Relaxed crystal structures

Sb4Se3S3 (P21/m), relaxed in r2SCAN+rVV10:
{"group": "P2_1/m", "cell": {"a": 11.366, "b": 3.913, "c": 11.876, "beta": 91}, "sites": [["Sb", "2e", 0.0246, 0.25, 0.3555], ["Sb", "2e", 0.4655, 0.25, 0.858], ["Sb", "2e", 0.6762, 0.25, 0.5312], ["Sb", "2e", 0.8296, 0.25, 0.0269], ["Se", "2e", 0.443, 0.25, 0.3698], ["Se", "2e", 0.697, 0.25, 0.2094], ["Se", "2e", 0.817, 0.25, 0.7128], ["S", "2e", 0.0586, 0.25, 0.8836], ["S", "2e", 0.1237, 0.25, 0.5415], ["S", "2e", 0.3784, 0.25, 0.0462]]}

CuSbS3 (R-3), relaxed in r2SCAN+rVV10:
{"group": "R-3", "cell": {"a": 6.282, "c": 18.16}, "sites": [["Cu", "6c", 0, 0, 0.0752], ["Sb", "6c", 0, 0, 0.3345], ["S", "18f", 0.0033, 0.3522, 0.9168]]}

CuSbS3 (P21/c), relaxed in r2SCAN+rVV10:
{"group": "P2_1/c", "cell": {"a": 7.197, "b": 8.688, "c": 7.476, "beta": 99.7}, "sites": [["Cu", "4e", 0.1875, 0.9188, 0.1061], ["Sb", "4e", 0.3464, 0.3224, 0.104], ["S", "4e", 0.1437, 0.135, 0.9307], ["S", "4e", 0.2064, 0.5455, 0.9107], ["S", "4e", 0.3672, 0.7128, 0.0741]]}

DySb3S6 (P21/m), relaxed in r2SCAN+rVV10:
{"group": "P2_1/m", "cell": {"a": 11.192, "b": 3.807, "c": 11.55, "beta": 98.63}, "sites": [["Dy", "2e", 0.1843, 0.25, 0.0234], ["Sb", "2e", 0.3364, 0.25, 0.4089], ["Sb", "2e", 0.5783, 0.25, 0.1653], ["Sb", "2e", 0.9804, 0.25, 0.7057], ["S", "2e", 0.1176, 0.25, 0.4403], ["S", "2e", 0.2722, 0.25, 0.793], ["S", "2e", 0.6262, 0.25, 0.4471], ["S", "2e", 0.6239, 0.25, 0.9643], ["S", "2e", 0.7933, 0.25, 0.7922], ["S", "2e", 0.9572, 0.25, 0.1095]]}

DySb3S6 (P21/m), relaxed in r2SCAN+rVV10:
{"group": "P2_1/m", "cell": {"a": 11.062, "b": 3.818, "c": 11.122, "beta": 91.41}, "sites": [["Dy", "2e", 0.0031, 0.25, 0.3361], ["Sb", "2e", 0.4606, 0.25, 0.8389], ["Sb", "2e", 0.6836, 0.25, 0.543], ["Sb", "2e", 0.814, 0.25, 0.0171], ["S", "2e", 0.4401, 0.25, 0.3692], ["S", "2e", 0.6976, 0.25, 0.2127], ["S", "2e", 0.8251, 0.25, 0.7188], ["S", "2e", 0.0596, 0.25, 0.8757], ["S", "2e", 0.127, 0.25, 0.5502], ["S", "2e", 0.3738, 0.25, 0.0459]]}
